Relaxed structures from a DFT study of an adlayer of Al(CH3) on Ir(111)

They can include metastable forms and reference structures, such as a clean host or a free molecule. Learned potentials proposed many of the starting structures, and made any amorphous part.

A slab (AlCH3Ir96), relaxed in rev-vdW-DF2 with the first 64 atoms held:
101
Lattice="10.9144 0 0 -5.4572 9.4522 0 0 0 30" pbc="T T F"
Ir 1.364 0.788 6
Ir 4.093 0.788 6
Ir 6.822 0.788 6
Ir 9.55 0.788 6
Ir 0 3.151 6
Ir 2.729 3.151 6
Ir 5.457 3.151 6
Ir 8.186 3.151 6
Ir -1.364 5.514 6
Ir 1.364 5.514 6
Ir 4.093 5.514 6
Ir 6.822 5.514 6
Ir -2.729 7.877 6
Ir 0 7.877 6
Ir 2.729 7.877 6
Ir 5.457 7.877 6
Ir 0 0 8.228
Ir 2.729 0 8.228
Ir 5.457 0 8.228
Ir 8.186 0 8.228
Ir -1.364 2.363 8.228
Ir 1.364 2.363 8.228
Ir 4.093 2.363 8.228
Ir 6.822 2.363 8.228
Ir -2.729 4.726 8.228
Ir 0 4.726 8.228
Ir 2.729 4.726 8.228
Ir 5.457 4.726 8.228
Ir -4.093 7.089 8.228
Ir -1.364 7.089 8.228
Ir 1.364 7.089 8.228
Ir 4.093 7.089 8.228
Ir 0 1.575 10.456
Ir 2.729 1.575 10.456
Ir 5.457 1.575 10.456
Ir 8.186 1.575 10.456
Ir -1.364 3.938 10.456
Ir 1.364 3.938 10.456
Ir 4.093 3.938 10.456
Ir 6.822 3.938 10.456
Ir -2.729 6.301 10.456
Ir 0 6.301 10.456
Ir 2.729 6.301 10.456
Ir 5.457 6.301 10.456
Ir -4.093 8.665 10.456
Ir -1.364 8.665 10.456
Ir 1.364 8.665 10.456
Ir 4.093 8.665 10.456
Ir 1.364 0.788 12.684
Ir 4.093 0.788 12.684
Ir 6.822 0.788 12.684
Ir 9.55 0.788 12.684
Ir 0 3.151 12.684
Ir 2.729 3.151 12.684
Ir 5.457 3.151 12.684
Ir 8.186 3.151 12.684
Ir -1.364 5.514 12.684
Ir 1.364 5.514 12.684
Ir 4.093 5.514 12.684
Ir 6.822 5.514 12.684
Ir -2.729 7.877 12.684
Ir 0 7.877 12.684
Ir 2.729 7.877 12.684
Ir 5.457 7.877 12.684
Ir -0.001 0.002 14.897
Ir 5.465 -0.001 14.898
Ir 8.201 0.002 14.902
Ir -1.359 2.36 14.932
Ir 1.362 2.363 14.897
Ir 4.098 2.358 14.908
Ir 6.832 2.366 14.9
Ir 0.006 4.711 14.901
Ir 2.729 4.721 14.907
Ir 5.463 4.723 14.91
Ir 8.189 4.716 14.899
Ir -4.087 7.087 14.908
Ir -1.36 7.083 14.898
Ir 1.367 7.087 14.908
Ir 4.098 7.092 14.907
Ir -2.725 9.45 14.899
Ir 0.067 1.537 17.13
Ir 8.148 1.544 17.129
Ir 2.745 1.567 17.085
Ir 5.467 1.564 17.084
Ir 1.39 3.937 17.085
Ir 4.103 3.93 17.087
Ir 6.818 3.94 17.085
Ir -1.356 3.987 17.128
Ir -2.713 6.298 17.084
Ir 0.013 6.298 17.086
Ir 2.741 6.294 17.085
Ir 5.469 6.297 17.087
Ir 4.107 8.643 17.085
Ir -4.077 8.654 17.085
Ir -1.349 8.656 17.079
Ir 1.374 8.655 17.086
Al -1.342 2.351 19.042
C -1.34 2.356 20.99
H 9.489 1.329 21.375
H -0.407 2.796 21.37
H 8.728 2.945 21.372

A slab (AlCH3Ir96), relaxed in rev-vdW-DF2 with the first 64 atoms held:
101
Lattice="10.9144 0 0 -5.4572 9.4522 0 0 0 30" pbc="T T F"
Ir 1.364 0.788 6
Ir 4.093 0.788 6
Ir 6.822 0.788 6
Ir 9.55 0.788 6
Ir 0 3.151 6
Ir 2.729 3.151 6
Ir 5.457 3.151 6
Ir 8.186 3.151 6
Ir -1.364 5.514 6
Ir 1.364 5.514 6
Ir 4.093 5.514 6
Ir 6.822 5.514 6
Ir -2.729 7.877 6
Ir 0 7.877 6
Ir 2.729 7.877 6
Ir 5.457 7.877 6
Ir 0 0 8.228
Ir 2.729 0 8.228
Ir 5.457 0 8.228
Ir 8.186 0 8.228
Ir -1.364 2.363 8.228
Ir 1.364 2.363 8.228
Ir 4.093 2.363 8.228
Ir 6.822 2.363 8.228
Ir -2.729 4.726 8.228
Ir 0 4.726 8.228
Ir 2.729 4.726 8.228
Ir 5.457 4.726 8.228
Ir -4.093 7.089 8.228
Ir -1.364 7.089 8.228
Ir 1.364 7.089 8.228
Ir 4.093 7.089 8.228
Ir 0 1.575 10.456
Ir 2.729 1.575 10.456
Ir 5.457 1.575 10.456
Ir 8.186 1.575 10.456
Ir -1.364 3.938 10.456
Ir 1.364 3.938 10.456
Ir 4.093 3.938 10.456
Ir 6.822 3.938 10.456
Ir -2.729 6.301 10.456
Ir 0 6.301 10.456
Ir 2.729 6.301 10.456
Ir 5.457 6.301 10.456
Ir -4.093 8.665 10.456
Ir -1.364 8.665 10.456
Ir 1.364 8.665 10.456
Ir 4.093 8.665 10.456
Ir 1.364 0.788 12.684
Ir 4.093 0.788 12.684
Ir 6.822 0.788 12.684
Ir 9.55 0.788 12.684
Ir 0 3.151 12.684
Ir 2.729 3.151 12.684
Ir 5.457 3.151 12.684
Ir 8.186 3.151 12.684
Ir -1.364 5.514 12.684
Ir 1.364 5.514 12.684
Ir 4.093 5.514 12.684
Ir 6.822 5.514 12.684
Ir -2.729 7.877 12.684
Ir 0 7.877 12.684
Ir 2.729 7.877 12.684
Ir 5.457 7.877 12.684
Ir 8.184 0.001 14.888
Ir -1.357 2.353 14.906
Ir 1.366 2.353 14.905
Ir 4.097 2.361 14.909
Ir 6.826 2.361 14.908
Ir -2.728 4.728 14.905
Ir 0.005 4.723 14.899
Ir 2.738 4.73 14.905
Ir 5.463 4.721 14.883
Ir -1.366 7.087 14.905
Ir 1.377 7.088 14.906
Ir 4.108 7.091 14.918
Ir 6.819 7.091 14.916
Ir -2.721 9.45 14.883
Ir 0.004 9.449 14.908
Ir 5.463 9.438 14.918
Ir 0.012 1.586 17.093
Ir 2.743 1.567 17.082
Ir 5.467 1.57 17.087
Ir 8.196 1.57 17.082
Ir -1.351 3.931 17.082
Ir 1.378 3.931 17.084
Ir 4.107 3.93 17.082
Ir 6.833 3.93 17.082
Ir -2.702 6.286 17.096
Ir 0.014 6.293 17.082
Ir 2.726 6.286 17.093
Ir 5.471 6.259 17.131
Ir -4.049 8.673 17.13
Ir -1.351 8.659 17.082
Ir 1.374 8.659 17.082
Ir 4.073 8.676 17.133
Al 5.47 7.87 19.071
C 5.476 7.87 21.018
H 6.337 7.301 21.398
H 4.554 7.41 21.404
H 5.54 8.899 21.4

A slab (Al3C3H9Ir96), relaxed in rev-vdW-DF2 with the first 64 atoms held:
111
Lattice="10.9144 0 0 -5.4572 9.4522 0 0 0 30" pbc="T T F"
Ir 1.364 0.788 6
Ir 4.093 0.788 6
Ir 6.822 0.788 6
Ir 9.55 0.788 6
Ir 0 3.151 6
Ir 2.729 3.151 6
Ir 5.457 3.151 6
Ir 8.186 3.151 6
Ir -1.364 5.514 6
Ir 1.364 5.514 6
Ir 4.093 5.514 6
Ir 6.822 5.514 6
Ir -2.729 7.877 6
Ir 0 7.877 6
Ir 2.729 7.877 6
Ir 5.457 7.877 6
Ir 0 0 8.228
Ir 2.729 0 8.228
Ir 5.457 0 8.228
Ir 8.186 0 8.228
Ir -1.364 2.363 8.228
Ir 1.364 2.363 8.228
Ir 4.093 2.363 8.228
Ir 6.822 2.363 8.228
Ir -2.729 4.726 8.228
Ir 0 4.726 8.228
Ir 2.729 4.726 8.228
Ir 5.457 4.726 8.228
Ir -4.093 7.089 8.228
Ir -1.364 7.089 8.228
Ir 1.364 7.089 8.228
Ir 4.093 7.089 8.228
Ir 0 1.575 10.456
Ir 2.729 1.575 10.456
Ir 5.457 1.575 10.456
Ir 8.186 1.575 10.456
Ir -1.364 3.938 10.456
Ir 1.364 3.938 10.456
Ir 4.093 3.938 10.456
Ir 6.822 3.938 10.456
Ir -2.729 6.301 10.456
Ir 0 6.301 10.456
Ir 2.729 6.301 10.456
Ir 5.457 6.301 10.456
Ir -4.093 8.665 10.456
Ir -1.364 8.665 10.456
Ir 1.364 8.665 10.456
Ir 4.093 8.665 10.456
Ir 1.364 0.788 12.684
Ir 4.093 0.788 12.684
Ir 6.822 0.788 12.684
Ir 9.55 0.788 12.684
Ir 0 3.151 12.684
Ir 2.729 3.151 12.684
Ir 5.457 3.151 12.684
Ir 8.186 3.151 12.684
Ir -1.364 5.514 12.684
Ir 1.364 5.514 12.684
Ir 4.093 5.514 12.684
Ir 6.822 5.514 12.684
Ir -2.729 7.877 12.684
Ir 0 7.877 12.684
Ir 2.729 7.877 12.684
Ir 5.457 7.877 12.684
Ir 2.743 0.008 14.891
Ir 8.183 0.012 14.897
Ir 1.377 2.361 14.903
Ir 4.115 2.357 14.916
Ir 6.825 2.361 14.934
Ir 9.538 2.36 14.897
Ir -2.723 4.724 14.921
Ir -0.001 4.73 14.904
Ir 2.728 4.727 14.889
Ir 5.473 4.71 14.916
Ir -1.348 7.08 14.902
Ir 1.361 7.088 14.904
Ir 4.101 7.08 14.903
Ir 6.822 7.072 14.891
Ir -5.45 9.448 14.905
Ir 0.005 9.448 14.921
Ir 8.234 1.548 17.088
Ir 0.016 1.564 17.081
Ir 2.711 1.566 17.084
Ir -1.291 3.898 17.121
Ir 1.382 3.931 17.079
Ir 4.07 3.952 17.115
Ir -2.723 6.348 17.117
Ir 0.024 6.287 17.085
Ir 2.744 6.29 17.079
Ir 5.457 6.322 17.084
Ir -1.402 8.636 17.117
Ir 1.436 8.621 17.121
Ir -4.08 8.657 17.076
Ir 4.111 8.657 17.081
Ir 5.467 1.571 17.206
Ir 6.83 3.933 17.206
Al 5.37 3.201 19.109
Al -2.601 4.774 19.054
Al 0.023 9.318 19.054
C -2.412 4.886 20.997
C 0.014 9.098 20.997
C 5.167 3.318 21.052
H -1.484 5.426 21.241
H 0.07 8.025 21.239
H 4.551 0.052 21.442
H 4.239 2.813 21.362
H 8.562 3.884 21.45
H 5.098 4.373 21.357
H 6.334 0.146 21.462
H 7.659 5.425 21.453
H 6.008 2.857 21.592

A slab (Al3C3H9Ir96), relaxed in rev-vdW-DF2 with the first 64 atoms held:
111
Lattice="10.9144 0 0 -5.4572 9.4522 0 0 0 30" pbc="T T F"
Ir 1.364 0.788 6
Ir 4.093 0.788 6
Ir 6.822 0.788 6
Ir 9.55 0.788 6
Ir 0 3.151 6
Ir 2.729 3.151 6
Ir 5.457 3.151 6
Ir 8.186 3.151 6
Ir -1.364 5.514 6
Ir 1.364 5.514 6
Ir 4.093 5.514 6
Ir 6.822 5.514 6
Ir -2.729 7.877 6
Ir 0 7.877 6
Ir 2.729 7.877 6
Ir 5.457 7.877 6
Ir 0 0 8.228
Ir 2.729 0 8.228
Ir 5.457 0 8.228
Ir 8.186 0 8.228
Ir -1.364 2.363 8.228
Ir 1.364 2.363 8.228
Ir 4.093 2.363 8.228
Ir 6.822 2.363 8.228
Ir -2.729 4.726 8.228
Ir 0 4.726 8.228
Ir 2.729 4.726 8.228
Ir 5.457 4.726 8.228
Ir -4.093 7.089 8.228
Ir -1.364 7.089 8.228
Ir 1.364 7.089 8.228
Ir 4.093 7.089 8.228
Ir 0 1.575 10.456
Ir 2.729 1.575 10.456
Ir 5.457 1.575 10.456
Ir 8.186 1.575 10.456
Ir -1.364 3.938 10.456
Ir 1.364 3.938 10.456
Ir 4.093 3.938 10.456
Ir 6.822 3.938 10.456
Ir -2.729 6.301 10.456
Ir 0 6.301 10.456
Ir 2.729 6.301 10.456
Ir 5.457 6.301 10.456
Ir -4.093 8.665 10.456
Ir -1.364 8.665 10.456
Ir 1.364 8.665 10.456
Ir 4.093 8.665 10.456
Ir 1.364 0.788 12.684
Ir 4.093 0.788 12.684
Ir 6.822 0.788 12.684
Ir 9.55 0.788 12.684
Ir 0 3.151 12.684
Ir 2.729 3.151 12.684
Ir 5.457 3.151 12.684
Ir 8.186 3.151 12.684
Ir -1.364 5.514 12.684
Ir 1.364 5.514 12.684
Ir 4.093 5.514 12.684
Ir 6.822 5.514 12.684
Ir -2.729 7.877 12.684
Ir 0 7.877 12.684
Ir 2.729 7.877 12.684
Ir 5.457 7.877 12.684
Ir 2.734 0.008 14.926
Ir 5.451 0 14.899
Ir 1.384 2.357 14.921
Ir 4.1 2.359 14.916
Ir 6.818 2.368 14.899
Ir 9.548 2.361 14.882
Ir 0.017 4.716 14.908
Ir 2.744 4.712 14.921
Ir 5.453 4.718 14.926
Ir 8.182 4.722 14.909
Ir -4.085 7.084 14.865
Ir -1.362 7.094 14.909
Ir 1.365 7.092 14.882
Ir 4.104 7.077 14.915
Ir -5.441 9.448 14.915
Ir 2.743 9.444 14.904
Ir 5.531 1.533 17.114
Ir -0.024 1.589 17.123
Ir 8.202 1.566 17.077
Ir -1.354 3.93 17.077
Ir 6.865 3.929 17.093
Ir 1.344 3.95 17.094
Ir -2.713 6.293 17.076
Ir 0.012 6.296 17.077
Ir 2.704 6.315 17.123
Ir 5.509 6.31 17.116
Ir -4.074 8.615 17.116
Ir -1.334 8.631 17.093
Ir 1.38 8.655 17.076
Ir 4.093 8.665 17.096
Ir 2.725 1.556 17.201
Ir 4.108 3.951 17.201
Al 1.268 0.715 19.077
Al 4.208 2.297 19.078
Al 4.107 5.633 19.077
C 1.085 0.599 21.02
C 4.414 2.179 21.022
C 4.116 5.85 21.02
H 0.155 0.062 21.265
H 4.482 1.123 21.326
H 5.345 2.68 21.33
H 4.061 6.922 21.265
H 1.928 0.055 21.471
H 1.032 1.599 21.475
H 3.252 5.349 21.482
H 5.035 5.44 21.464
H 3.577 2.641 21.565

A slab (Al3C3H9Ir96), relaxed in rev-vdW-DF2 with the first 64 atoms held:
111
Lattice="10.9144 0 0 -5.4572 9.4522 0 0 0 30" pbc="T T F"
Ir 1.364 0.788 6
Ir 4.093 0.788 6
Ir 6.822 0.788 6
Ir 9.55 0.788 6
Ir 0 3.151 6
Ir 2.729 3.151 6
Ir 5.457 3.151 6
Ir 8.186 3.151 6
Ir -1.364 5.514 6
Ir 1.364 5.514 6
Ir 4.093 5.514 6
Ir 6.822 5.514 6
Ir -2.729 7.877 6
Ir 0 7.877 6
Ir 2.729 7.877 6
Ir 5.457 7.877 6
Ir 0 0 8.228
Ir 2.729 0 8.228
Ir 5.457 0 8.228
Ir 8.186 0 8.228
Ir -1.364 2.363 8.228
Ir 1.364 2.363 8.228
Ir 4.093 2.363 8.228
Ir 6.822 2.363 8.228
Ir -2.729 4.726 8.228
Ir 0 4.726 8.228
Ir 2.729 4.726 8.228
Ir 5.457 4.726 8.228
Ir -4.093 7.089 8.228
Ir -1.364 7.089 8.228
Ir 1.364 7.089 8.228
Ir 4.093 7.089 8.228
Ir 0 1.575 10.456
Ir 2.729 1.575 10.456
Ir 5.457 1.575 10.456
Ir 8.186 1.575 10.456
Ir -1.364 3.938 10.456
Ir 1.364 3.938 10.456
Ir 4.093 3.938 10.456
Ir 6.822 3.938 10.456
Ir -2.729 6.301 10.456
Ir 0 6.301 10.456
Ir 2.729 6.301 10.456
Ir 5.457 6.301 10.456
Ir -4.093 8.665 10.456
Ir -1.364 8.665 10.456
Ir 1.364 8.665 10.456
Ir 4.093 8.665 10.456
Ir 1.364 0.788 12.684
Ir 4.093 0.788 12.684
Ir 6.822 0.788 12.684
Ir 9.55 0.788 12.684
Ir 0 3.151 12.684
Ir 2.729 3.151 12.684
Ir 5.457 3.151 12.684
Ir 8.186 3.151 12.684
Ir -1.364 5.514 12.684
Ir 1.364 5.514 12.684
Ir 4.093 5.514 12.684
Ir 6.822 5.514 12.684
Ir -2.729 7.877 12.684
Ir 0 7.877 12.684
Ir 2.729 7.877 12.684
Ir 5.457 7.877 12.684
Ir 8.195 0.005 14.9
Ir 10.907 0.002 14.882
Ir 4.092 2.344 14.901
Ir -1.362 2.357 14.942
Ir 1.367 2.355 14.904
Ir 6.835 2.355 14.903
Ir 0.002 4.72 14.904
Ir 2.731 4.721 14.906
Ir 5.471 4.725 14.906
Ir 8.187 4.712 14.881
Ir -4.072 7.094 14.918
Ir -1.357 7.096 14.917
Ir 1.355 7.089 14.899
Ir 4.105 7.093 14.904
Ir -2.715 9.441 14.918
Ir 0.01 9.45 14.915
Ir 0.062 1.538 17.13
Ir 2.73 1.596 17.089
Ir 5.463 1.625 17.115
Ir 8.16 1.551 17.136
Ir 1.39 3.94 17.082
Ir 4.106 3.935 17.081
Ir 6.82 3.947 17.079
Ir -1.356 3.984 17.125
Ir -2.711 6.261 17.122
Ir 0.03 6.274 17.09
Ir 2.745 6.29 17.082
Ir 5.455 6.288 17.088
Ir 1.435 8.622 17.119
Ir 4.111 8.642 17.078
Ir -4.112 8.673 17.127
Ir -1.357 8.653 17.209
Al -1.329 2.366 19.036
Al 5.587 0.053 19.053
Al -2.801 7.819 19.084
C 5.741 0.14 21.001
C -1.35 2.357 20.99
C -2.955 7.725 21.03
H 6.679 0.647 21.277
H -3.896 7.221 21.3
H 4.904 0.704 21.44
H 9.581 1.324 21.371
H -0.472 2.887 21.389
H 8.658 2.854 21.368
H 0.295 8.585 21.445
H -2.121 7.156 21.467
H -2.961 8.73 21.478

A slab (Al3C3H9Ir96), relaxed in rev-vdW-DF2 with the first 64 atoms held:
111
Lattice="10.9144 0 0 -5.4572 9.4522 0 0 0 30" pbc="T T F"
Ir 1.364 0.788 6
Ir 4.093 0.788 6
Ir 6.822 0.788 6
Ir 9.55 0.788 6
Ir 0 3.151 6
Ir 2.729 3.151 6
Ir 5.457 3.151 6
Ir 8.186 3.151 6
Ir -1.364 5.514 6
Ir 1.364 5.514 6
Ir 4.093 5.514 6
Ir 6.822 5.514 6
Ir -2.729 7.877 6
Ir 0 7.877 6
Ir 2.729 7.877 6
Ir 5.457 7.877 6
Ir 0 0 8.228
Ir 2.729 0 8.228
Ir 5.457 0 8.228
Ir 8.186 0 8.228
Ir -1.364 2.363 8.228
Ir 1.364 2.363 8.228
Ir 4.093 2.363 8.228
Ir 6.822 2.363 8.228
Ir -2.729 4.726 8.228
Ir 0 4.726 8.228
Ir 2.729 4.726 8.228
Ir 5.457 4.726 8.228
Ir -4.093 7.089 8.228
Ir -1.364 7.089 8.228
Ir 1.364 7.089 8.228
Ir 4.093 7.089 8.228
Ir 0 1.575 10.456
Ir 2.729 1.575 10.456
Ir 5.457 1.575 10.456
Ir 8.186 1.575 10.456
Ir -1.364 3.938 10.456
Ir 1.364 3.938 10.456
Ir 4.093 3.938 10.456
Ir 6.822 3.938 10.456
Ir -2.729 6.301 10.456
Ir 0 6.301 10.456
Ir 2.729 6.301 10.456
Ir 5.457 6.301 10.456
Ir -4.093 8.665 10.456
Ir -1.364 8.665 10.456
Ir 1.364 8.665 10.456
Ir 4.093 8.665 10.456
Ir 1.364 0.788 12.684
Ir 4.093 0.788 12.684
Ir 6.822 0.788 12.684
Ir 9.55 0.788 12.684
Ir 0 3.151 12.684
Ir 2.729 3.151 12.684
Ir 5.457 3.151 12.684
Ir 8.186 3.151 12.684
Ir -1.364 5.514 12.684
Ir 1.364 5.514 12.684
Ir 4.093 5.514 12.684
Ir 6.822 5.514 12.684
Ir -2.729 7.877 12.684
Ir 0 7.877 12.684
Ir 2.729 7.877 12.684
Ir 5.457 7.877 12.684
Ir 2.726 0.001 14.891
Ir 1.351 2.347 14.921
Ir 9.551 2.348 14.917
Ir 4.091 2.36 14.913
Ir 6.836 2.362 14.908
Ir 0.016 4.711 14.882
Ir 2.738 4.721 14.905
Ir 5.46 4.73 14.912
Ir 8.186 4.718 14.896
Ir -1.36 7.083 14.895
Ir 1.373 7.099 14.889
Ir 4.108 7.095 14.939
Ir 6.816 7.089 14.881
Ir 0.014 9.449 14.907
Ir 2.767 9.439 14.912
Ir 5.458 9.444 14.938
Ir 8.135 1.547 17.12
Ir 2.754 1.573 17.088
Ir 5.461 1.564 17.085
Ir 1.384 3.939 17.082
Ir 4.102 3.914 17.088
Ir 6.824 3.935 17.088
Ir -1.352 4.003 17.098
Ir -2.711 6.297 17.077
Ir 0.008 6.295 17.069
Ir 2.67 6.266 17.103
Ir 5.524 6.254 17.133
Ir -4.003 8.621 17.1
Ir -1.341 8.655 17.077
Ir 1.364 8.662 17.082
Ir 0.026 1.604 17.21
Ir 4.088 8.651 17.249
Al 9.417 2.527 19.05
Al 0.297 0.013 19.086
Al 4.009 6.849 19.065
C 9.203 2.66 20.99
C 3.916 6.565 20.999
C -4.828 9.389 21.017
H 8.517 3.493 21.209
H 3.428 5.596 21.184
H 1.238 0.809 21.303
H -4.254 8.481 21.258
H 8.77 1.74 21.411
H -0.753 2.857 21.492
H 4.913 6.546 21.46
H 3.319 7.35 21.488
H 5.169 9.393 21.621

A slab (Al4C4H12Ir96), relaxed in rev-vdW-DF2 with the first 64 atoms held:
116
Lattice="10.9144 0 0 -5.4572 9.4522 0 0 0 30" pbc="T T F"
Ir 1.364 0.788 6
Ir 4.093 0.788 6
Ir 6.822 0.788 6
Ir 9.55 0.788 6
Ir 0 3.151 6
Ir 2.729 3.151 6
Ir 5.457 3.151 6
Ir 8.186 3.151 6
Ir -1.364 5.514 6
Ir 1.364 5.514 6
Ir 4.093 5.514 6
Ir 6.822 5.514 6
Ir -2.729 7.877 6
Ir 0 7.877 6
Ir 2.729 7.877 6
Ir 5.457 7.877 6
Ir 0 0 8.228
Ir 2.729 0 8.228
Ir 5.457 0 8.228
Ir 8.186 0 8.228
Ir -1.364 2.363 8.228
Ir 1.364 2.363 8.228
Ir 4.093 2.363 8.228
Ir 6.822 2.363 8.228
Ir -2.729 4.726 8.228
Ir 0 4.726 8.228
Ir 2.729 4.726 8.228
Ir 5.457 4.726 8.228
Ir -4.093 7.089 8.228
Ir -1.364 7.089 8.228
Ir 1.364 7.089 8.228
Ir 4.093 7.089 8.228
Ir 0 1.575 10.456
Ir 2.729 1.575 10.456
Ir 5.457 1.575 10.456
Ir 8.186 1.575 10.456
Ir -1.364 3.938 10.456
Ir 1.364 3.938 10.456
Ir 4.093 3.938 10.456
Ir 6.822 3.938 10.456
Ir -2.729 6.301 10.456
Ir 0 6.301 10.456
Ir 2.729 6.301 10.456
Ir 5.457 6.301 10.456
Ir -4.093 8.665 10.456
Ir -1.364 8.665 10.456
Ir 1.364 8.665 10.456
Ir 4.093 8.665 10.456
Ir 1.364 0.788 12.684
Ir 4.093 0.788 12.684
Ir 6.822 0.788 12.684
Ir 9.55 0.788 12.684
Ir 0 3.151 12.684
Ir 2.729 3.151 12.684
Ir 5.457 3.151 12.684
Ir 8.186 3.151 12.684
Ir -1.364 5.514 12.684
Ir 1.364 5.514 12.684
Ir 4.093 5.514 12.684
Ir 6.822 5.514 12.684
Ir -2.729 7.877 12.684
Ir 0 7.877 12.684
Ir 2.729 7.877 12.684
Ir 5.457 7.877 12.684
Ir -1.366 2.364 14.88
Ir 1.385 2.354 14.914
Ir 4.099 2.36 14.914
Ir 6.82 2.373 14.898
Ir 0.016 4.717 14.902
Ir 2.746 4.713 14.914
Ir 5.46 4.724 14.936
Ir 8.177 4.723 14.897
Ir -4.087 7.085 14.914
Ir -1.366 7.099 14.898
Ir 1.363 7.09 14.88
Ir 4.113 7.08 14.914
Ir -5.439 9.439 14.914
Ir -0.009 9.449 14.897
Ir 2.745 9.443 14.902
Ir -2.725 9.45 14.936
Ir 5.535 1.531 17.108
Ir -0.024 1.589 17.109
Ir 8.204 1.567 17.073
Ir -1.347 3.927 17.073
Ir 1.348 3.948 17.089
Ir 6.87 3.91 17.089
Ir -2.651 6.257 17.108
Ir 0.019 6.293 17.073
Ir 2.704 6.316 17.109
Ir -1.315 8.636 17.089
Ir 1.381 8.653 17.073
Ir 4.076 8.674 17.089
Ir 2.735 1.563 17.193
Ir 4.106 3.939 17.193
Ir 5.463 6.289 17.193
Ir -4.079 8.665 17.193
Al 1.266 0.844 19.098
Al 4.228 2.286 19.072
Al 3.994 5.571 19.098
Al -3.958 7.012 19.072
C 1.021 0.988 21.037
C 4.476 2.143 21.012
C 3.752 5.713 21.037
C -3.709 6.87 21.012
H 0.071 0.51 21.324
H 4.537 1.081 21.298
H 0.961 2.05 21.321
H 5.426 2.622 21.297
H 2.803 5.236 21.326
H 7.265 5.808 21.299
H 3.694 6.775 21.323
H -2.759 7.348 21.297
H 1.834 0.52 21.609
H 3.665 2.612 21.586
H 4.566 5.243 21.607
H 6.394 7.339 21.586

A slab (Al4C4H12Ir96), relaxed in rev-vdW-DF2 with the first 64 atoms held:
116
Lattice="10.9144 0 0 -5.4572 9.4522 0 0 0 30" pbc="T T F"
Ir 1.364 0.788 6
Ir 4.093 0.788 6
Ir 6.822 0.788 6
Ir 9.55 0.788 6
Ir 0 3.151 6
Ir 2.729 3.151 6
Ir 5.457 3.151 6
Ir 8.186 3.151 6
Ir -1.364 5.514 6
Ir 1.364 5.514 6
Ir 4.093 5.514 6
Ir 6.822 5.514 6
Ir -2.729 7.877 6
Ir 0 7.877 6
Ir 2.729 7.877 6
Ir 5.457 7.877 6
Ir 0 0 8.228
Ir 2.729 0 8.228
Ir 5.457 0 8.228
Ir 8.186 0 8.228
Ir -1.364 2.363 8.228
Ir 1.364 2.363 8.228
Ir 4.093 2.363 8.228
Ir 6.822 2.363 8.228
Ir -2.729 4.726 8.228
Ir 0 4.726 8.228
Ir 2.729 4.726 8.228
Ir 5.457 4.726 8.228
Ir -4.093 7.089 8.228
Ir -1.364 7.089 8.228
Ir 1.364 7.089 8.228
Ir 4.093 7.089 8.228
Ir 0 1.575 10.456
Ir 2.729 1.575 10.456
Ir 5.457 1.575 10.456
Ir 8.186 1.575 10.456
Ir -1.364 3.938 10.456
Ir 1.364 3.938 10.456
Ir 4.093 3.938 10.456
Ir 6.822 3.938 10.456
Ir -2.729 6.301 10.456
Ir 0 6.301 10.456
Ir 2.729 6.301 10.456
Ir 5.457 6.301 10.456
Ir -4.093 8.665 10.456
Ir -1.364 8.665 10.456
Ir 1.364 8.665 10.456
Ir 4.093 8.665 10.456
Ir 1.364 0.788 12.684
Ir 4.093 0.788 12.684
Ir 6.822 0.788 12.684
Ir 9.55 0.788 12.684
Ir 0 3.151 12.684
Ir 2.729 3.151 12.684
Ir 5.457 3.151 12.684
Ir 8.186 3.151 12.684
Ir -1.364 5.514 12.684
Ir 1.364 5.514 12.684
Ir 4.093 5.514 12.684
Ir 6.822 5.514 12.684
Ir -2.729 7.877 12.684
Ir 0 7.877 12.684
Ir 2.729 7.877 12.684
Ir 5.457 7.877 12.684
Ir 5.463 0.008 14.899
Ir -1.351 2.342 14.894
Ir 1.361 2.344 14.891
Ir 4.112 2.352 14.906
Ir 6.817 2.354 14.9
Ir -2.731 4.737 14.89
Ir 0.006 4.723 14.909
Ir 2.743 4.739 14.892
Ir 5.465 4.721 14.922
Ir -4.093 7.089 14.93
Ir -1.375 7.086 14.89
Ir 1.389 7.088 14.894
Ir 4.11 7.091 14.926
Ir -2.72 9.448 14.922
Ir 2.733 9.449 14.924
Ir 5.464 9.436 14.926
Ir 0.01 1.605 17.081
Ir 2.73 1.625 17.113
Ir 5.466 1.57 17.086
Ir 8.2 1.625 17.117
Ir -1.349 3.934 17.079
Ir 1.374 3.932 17.076
Ir 4.051 3.912 17.114
Ir 6.891 3.905 17.116
Ir -2.682 6.274 17.083
Ir 0.012 6.29 17.079
Ir 2.708 6.278 17.081
Ir -1.302 8.621 17.116
Ir 1.327 8.627 17.115
Ir 5.469 6.289 17.201
Ir -4.076 8.66 17.201
Ir 4.103 8.658 17.208
Al 2.868 0.062 19.048
Al 5.475 4.575 19.049
Al 8.08 0.058 19.052
Al 5.474 7.868 19.136
C 3.124 0.232 20.982
C 7.81 0.195 20.987
C 5.466 4.277 20.984
C 5.482 7.868 21.099
H 6.87 0.739 21.171
H 4.064 0.778 21.161
H 5.467 3.191 21.171
H 2.303 0.797 21.45
H 8.627 0.747 21.477
H 4.568 4.704 21.455
H 6.354 4.71 21.47
H 4.596 7.351 21.496
H 6.377 7.359 21.487
H -2.258 8.704 21.476
H 2.274 8.654 21.455
H 5.479 8.897 21.49
